Relaxed structures: P63/mmc Be(10-10) on Fd-3m Bi2Ir2O7(100)

13 cells of Be(10-10) on 2 of Bi2Ir2O7(100), with [1-21-6] along [011]; the film is strained by +4.8% and −3.5% in the plane and −0.6% along its normal. The learned potential PET-MAD placed the film on the substrate, for up to three pairs of terminations. DFT then relaxed up to 6 Å on each side of the interface, with the rest of the substrate held and the rest of the film rigid, and the same atoms of each slab alone.

The interface (Be156Bi20Ir20O70), relaxed in r2SCAN+rVV10:
266
Lattice="7.2885 0 0 0 14.5771 0 0 0 38.4" pbc="T T F"
Bi 3.641 1.393 7.112
Bi 3.641 8.682 7.112
Ir 7.285 5.726 7.389
Ir 7.285 13.014 7.389
O 3.645 3.382 7.713
O 3.645 10.671 7.713
O 0 3.889 7.764
O 0 11.178 7.764
O 1.661 1.521 8.204
O 5.624 1.519 8.204
O 1.641 5.985 8.163
O 5.637 5.989 8.157
O 1.661 8.809 8.204
O 5.624 8.807 8.204
O 1.641 13.274 8.163
O 5.637 13.278 8.157
O 3.643 0.129 8.857
O 3.643 7.418 8.857
Bi 1.86 3.547 9.194
Bi 5.423 3.544 9.192
Bi 1.86 10.836 9.194
Bi 5.423 10.833 9.192
Ir 1.842 0.048 9.568
Ir 5.447 0.048 9.567
Ir 1.842 7.337 9.568
Ir 5.447 7.336 9.567
O 0 7.279 10.334
O 0 14.568 10.334
O 0.001 3.601 10.573
O 0.001 10.89 10.573
O 2.132 1.543 10.806
O 5.158 1.545 10.805
O 2.123 5.849 10.847
O 5.168 5.851 10.847
O 2.132 8.832 10.806
O 5.158 8.833 10.805
O 2.123 13.138 10.847
O 5.168 13.139 10.847
O 3.643 3.658 11.264
O 3.643 10.946 11.264
Bi 0 1.895 12.046
Bi 0.002 5.453 11.967
Bi 0 9.183 12.046
Bi 0.002 12.741 11.967
Ir 3.645 1.857 12.076
Ir 3.647 5.463 12.072
Ir 3.645 9.145 12.076
Ir 3.647 12.752 12.072
O 3.644 0 12.893
O 3.644 7.289 12.893
O 0 0 13.346
O 2.143 2.143 13.346
O 5.146 2.143 13.346
O 2.143 5.146 13.346
O 5.146 5.146 13.346
O 0 7.289 13.346
O 2.143 9.431 13.346
O 5.146 9.431 13.346
O 2.143 12.435 13.346
O 5.146 12.435 13.346
O 0 3.644 13.799
O 0 10.933 13.799
Ir 1.82 3.657 14.573
Ir 5.494 3.654 14.612
Ir 1.808 10.933 14.603
Ir 5.451 10.947 14.59
Bi 1.83 14.467 14.612
Bi 5.421 0.088 14.665
Bi 5.489 7.326 14.679
Bi 1.846 7.395 14.686
O 3.642 3.724 15.392
O 3.635 11.032 15.371
O 1.51 2.106 15.841
O 5.748 2.196 15.946
O 1.579 5.143 15.908
O 5.824 5.177 15.936
O 1.532 9.449 15.896
O 5.806 9.406 15.89
O 1.464 12.437 15.868
O 5.646 12.488 15.858
O 7.241 14.572 16.19
O 3.68 7.253 16.299
O 0.072 7.296 16.351
O 3.605 14.511 16.358
Bi 3.692 5.226 17.036
Ir 0.023 1.739 17.12
Ir 7.177 12.796 17.067
Ir 0.13 5.454 17.207
Ir 0.035 9.143 17.165
Bi 3.713 12.425 17.173
Bi 3.203 1.799 17.36
Bi 3.861 9.016 17.714
O 0.21 3.549 17.991
O 7.211 10.983 17.962
O 1.474 1.017 18.245
O 5.552 13.347 18.281
O 1.755 5.632 18.45
O 1.496 12.851 18.378
O 5.886 8.719 18.52
O 1.407 9.015 18.736
O 5.917 6.127 18.804
O 6.2 1.304 18.855
Be 5.22 0.085 18.976
Be 0.919 11.548 18.964
Be 6.469 7.511 19.21
Bi 5.81 3.52 19.372
O 3.805 0.664 19.457
Be 2.329 4.725 19.621
Ir 2.526 7.48 19.555
Ir 1.021 14.208 19.849
O 2.877 3.261 19.978
Be 5.077 6.019 20.119
O 3.556 5.768 20.157
Be 1.538 9.458 20.203
Be 6.737 1.139 20.448
Be 3.566 1.941 20.445
Bi 5.329 10.893 20.447
O 1.507 11.062 20.381
Be 3.074 14.423 20.64
Be 2.173 12.436 20.906
Be 6.41 13.362 20.998
Be 0.944 7.455 21.151
Be 0.629 5.194 21.277
Be 0.066 3.109 21.429
Be 2.11 3.554 21.382
Be 1.339 1.328 21.528
Be 2.635 5.961 21.493
Be 3.054 8.304 21.578
Be 0.369 11.204 21.565
Be 6.691 8.897 21.658
Be 4.244 12.863 21.738
Be 5.003 0.328 21.756
Be 6.359 6.723 21.785
Be 5.389 2.398 21.853
Be 5.936 4.618 21.893
Be 0.904 13.853 21.941
Be 3.184 0.983 22.712
Be 1.339 8.828 22.879
Be 3.733 3.228 22.988
Be 4.285 5.434 23.028
Be 4.778 7.663 22.952
Be 5.259 9.845 22.989
Be 5.916 12.103 22.961
Be 7.02 1.809 23.073
Be 0.835 6.449 23.056
Be 2.573 13.082 23.064
Be 0.287 4.234 23.179
Be 1.99 10.955 23.187
Be 6.51 14.236 23.173
Be 1.724 2.547 23.411
Be 2.306 4.822 23.488
Be 2.83 7.079 23.54
Be 3.332 9.252 23.635
Be 7.273 10.327 23.635
Be 3.957 11.546 23.645
Be 0.595 12.572 23.638
Be 1.232 0.323 23.698
Be 5.072 1.372 23.717
Be 5.661 3.578 23.699
Be 6.723 8.105 23.66
Be 4.508 13.762 23.697
Be 6.186 5.861 23.767
Be 3.367 1.966 24.897
Be 5.636 10.957 24.945
Be 6.766 0.823 25.026
Be 0.053 3.053 24.991
Be 3.951 4.255 24.969
Be 0.61 5.344 24.996
Be 4.51 6.495 24.981
Be 1.155 7.596 24.957
Be 5.059 8.721 24.973
Be 1.692 9.786 25.003
Be 2.285 12.063 25.02
Be 6.199 13.154 25.021
Be 2.851 14.301 25.002
Be 4.797 0.287 25.629
Be 1.433 1.408 25.629
Be 5.358 2.53 25.629
Be 1.994 3.651 25.629
Be 5.919 4.772 25.629
Be 2.555 5.894 25.629
Be 6.479 7.015 25.629
Be 3.115 8.136 25.629
Be 7.04 9.258 25.629
Be 3.676 10.379 25.629
Be 0.312 11.5 25.629
Be 4.237 12.621 25.629
Be 0.873 13.743 25.629
Be 3.114 0.848 26.936
Be 7.038 1.969 26.936
Be 3.674 3.09 26.936
Be 0.311 4.212 26.936
Be 4.235 5.333 26.936
Be 0.871 6.454 26.936
Be 4.796 7.575 26.936
Be 1.432 8.697 26.936
Be 5.356 9.818 26.936
Be 1.993 10.939 26.936
Be 5.917 12.061 26.936
Be 2.553 13.182 26.936
Be 6.478 14.303 26.936
Be 1.152 0.287 27.535
Be 5.076 1.409 27.535
Be 1.712 2.53 27.535
Be 5.637 3.651 27.535
Be 2.273 4.772 27.535
Be 6.197 5.894 27.535
Be 2.834 7.015 27.535
Be 6.758 8.136 27.535
Be 3.394 9.258 27.535
Be 0.03 10.379 27.535
Be 3.955 11.5 27.535
Be 0.591 12.622 27.535
Be 4.516 13.743 27.535
Be 6.758 0.85 28.871
Be 3.394 1.971 28.871
Be 0.03 3.092 28.871
Be 3.955 4.214 28.871
Be 0.591 5.335 28.871
Be 4.516 6.456 28.871
Be 1.152 7.578 28.871
Be 5.076 8.699 28.871
Be 1.712 9.82 28.871
Be 5.637 10.941 28.871
Be 2.273 12.063 28.871
Be 6.197 13.184 28.871
Be 2.833 14.306 28.871
Be 4.796 0.288 29.456
Be 1.432 1.409 29.456
Be 5.357 2.53 29.456
Be 1.993 3.652 29.456
Be 5.917 4.773 29.456
Be 2.553 5.894 29.456
Be 6.478 7.016 29.456
Be 3.114 8.137 29.456
Be 7.039 9.258 29.456
Be 3.675 10.38 29.456
Be 0.311 11.501 29.456
Be 4.235 12.622 29.456
Be 0.871 13.744 29.456
Be 3.112 0.847 30.8
Be 7.037 1.968 30.8
Be 3.673 3.09 30.8
Be 0.309 4.211 30.8
Be 4.234 5.332 30.8
Be 0.87 6.454 30.8
Be 4.795 7.575 30.8
Be 1.431 8.696 30.8
Be 5.355 9.818 30.8
Be 1.991 10.939 30.8
Be 5.916 12.06 30.8
Be 2.552 13.182 30.8
Be 6.476 14.303 30.8
Be 1.149 0.286 31.348
Be 5.074 1.408 31.348
Be 1.71 2.529 31.348
Be 5.634 3.65 31.348
Be 2.27 4.772 31.348
Be 6.195 5.893 31.348
Be 2.831 7.014 31.348
Be 6.756 8.136 31.348
Be 3.392 9.257 31.348
Be 0.028 10.378 31.348
Be 3.952 11.499 31.348
Be 0.588 12.621 31.348
Be 4.513 13.742 31.348

The strained slab of P63/mmc Be(10-10) alone (Be156), relaxed in r2SCAN+rVV10:
156
Lattice="7.2885 0 0 0 14.5771 0 0 0 24" pbc="T T F"
Be 6.83 0.828 6.908
Be 3.467 1.949 6.908
Be 0.102 3.07 6.908
Be 4.027 4.192 6.908
Be 0.663 5.313 6.908
Be 4.588 6.435 6.908
Be 1.224 7.556 6.908
Be 5.149 8.677 6.908
Be 1.785 9.798 6.908
Be 5.709 10.92 6.908
Be 2.345 12.041 6.908
Be 6.27 13.162 6.908
Be 2.906 14.284 6.908
Be 4.868 0.267 7.419
Be 1.504 1.389 7.419
Be 5.429 2.51 7.419
Be 2.065 3.631 7.419
Be 5.989 4.753 7.419
Be 2.626 5.874 7.419
Be 6.55 6.995 7.419
Be 3.186 8.117 7.419
Be 7.111 9.238 7.418
Be 3.747 10.359 7.419
Be 0.383 11.481 7.418
Be 4.308 12.602 7.418
Be 0.944 13.723 7.419
Be 3.187 0.829 8.804
Be 7.111 1.95 8.804
Be 3.747 3.071 8.804
Be 0.383 4.192 8.804
Be 4.308 5.314 8.804
Be 0.944 6.435 8.804
Be 4.868 7.556 8.804
Be 1.504 8.678 8.804
Be 5.429 9.799 8.804
Be 2.065 10.92 8.803
Be 5.99 12.042 8.804
Be 2.626 13.163 8.804
Be 6.55 14.284 8.804
Be 1.224 0.268 9.36
Be 5.149 1.39 9.36
Be 1.785 2.511 9.36
Be 5.71 3.632 9.36
Be 2.345 4.753 9.36
Be 6.27 5.875 9.36
Be 2.906 6.996 9.36
Be 6.831 8.117 9.36
Be 3.467 9.239 9.36
Be 0.103 10.36 9.36
Be 4.027 11.481 9.36
Be 0.664 12.603 9.36
Be 4.588 13.724 9.36
Be 6.831 0.829 10.729
Be 3.467 1.95 10.729
Be 0.103 3.071 10.729
Be 4.028 4.193 10.729
Be 0.664 5.314 10.729
Be 4.588 6.435 10.729
Be 1.224 7.557 10.729
Be 5.149 8.678 10.729
Be 1.785 9.799 10.729
Be 5.71 10.921 10.729
Be 2.346 12.042 10.729
Be 6.27 13.163 10.729
Be 2.906 14.284 10.729
Be 4.869 0.268 11.345
Be 1.505 1.39 11.345
Be 5.43 2.511 11.345
Be 2.066 3.632 11.345
Be 5.99 4.754 11.345
Be 2.626 5.875 11.345
Be 6.551 6.996 11.345
Be 3.187 8.118 11.345
Be 7.112 9.239 11.345
Be 3.748 10.36 11.345
Be 0.384 11.482 11.345
Be 4.308 12.603 11.345
Be 0.944 13.724 11.345
Be 3.186 0.829 12.653
Be 7.11 1.95 12.653
Be 3.746 3.071 12.653
Be 0.382 4.193 12.653
Be 4.307 5.314 12.653
Be 0.943 6.435 12.653
Be 4.867 7.557 12.653
Be 1.504 8.678 12.653
Be 5.428 9.799 12.653
Be 2.064 10.921 12.653
Be 5.989 12.042 12.653
Be 2.625 13.163 12.653
Be 6.55 14.285 12.653
Be 1.223 0.269 13.252
Be 5.148 1.39 13.252
Be 1.784 2.511 13.252
Be 5.709 3.632 13.252
Be 2.345 4.754 13.252
Be 6.269 5.875 13.252
Be 2.905 6.996 13.252
Be 6.83 8.118 13.252
Be 3.466 9.239 13.252
Be 0.102 10.36 13.252
Be 4.027 11.482 13.252
Be 0.663 12.603 13.252
Be 4.587 13.724 13.252
Be 6.83 0.831 14.588
Be 3.466 1.952 14.588
Be 0.102 3.074 14.588
Be 4.027 4.195 14.588
Be 0.663 5.316 14.588
Be 4.587 6.438 14.588
Be 1.223 7.559 14.588
Be 5.148 8.68 14.588
Be 1.784 9.802 14.588
Be 5.708 10.923 14.588
Be 2.345 12.044 14.588
Be 6.269 13.165 14.588
Be 2.905 14.287 14.588
Be 4.868 0.269 15.172
Be 1.504 1.391 15.172
Be 5.428 2.512 15.172
Be 2.064 3.633 15.172
Be 5.989 4.754 15.172
Be 2.625 5.876 15.172
Be 6.55 6.997 15.172
Be 3.186 8.118 15.172
Be 7.11 9.24 15.172
Be 3.746 10.361 15.172
Be 0.382 11.482 15.172
Be 4.307 12.604 15.172
Be 0.943 13.725 15.172
Be 3.184 0.829 16.517
Be 7.109 1.95 16.517
Be 3.745 3.071 16.517
Be 0.381 4.192 16.517
Be 4.306 5.314 16.517
Be 0.942 6.435 16.517
Be 4.866 7.556 16.517
Be 1.502 8.678 16.517
Be 5.427 9.799 16.517
Be 2.063 10.92 16.517
Be 5.987 12.042 16.517
Be 2.624 13.163 16.517
Be 6.548 14.284 16.517
Be 1.221 0.268 17.065
Be 5.145 1.389 17.065
Be 1.781 2.51 17.065
Be 5.706 3.632 17.065
Be 2.342 4.753 17.065
Be 6.267 5.874 17.065
Be 2.903 6.995 17.065
Be 6.827 8.117 17.065
Be 3.463 9.238 17.065
Be 0.099 10.359 17.065
Be 4.024 11.481 17.065
Be 0.66 12.602 17.065
Be 4.585 13.723 17.065
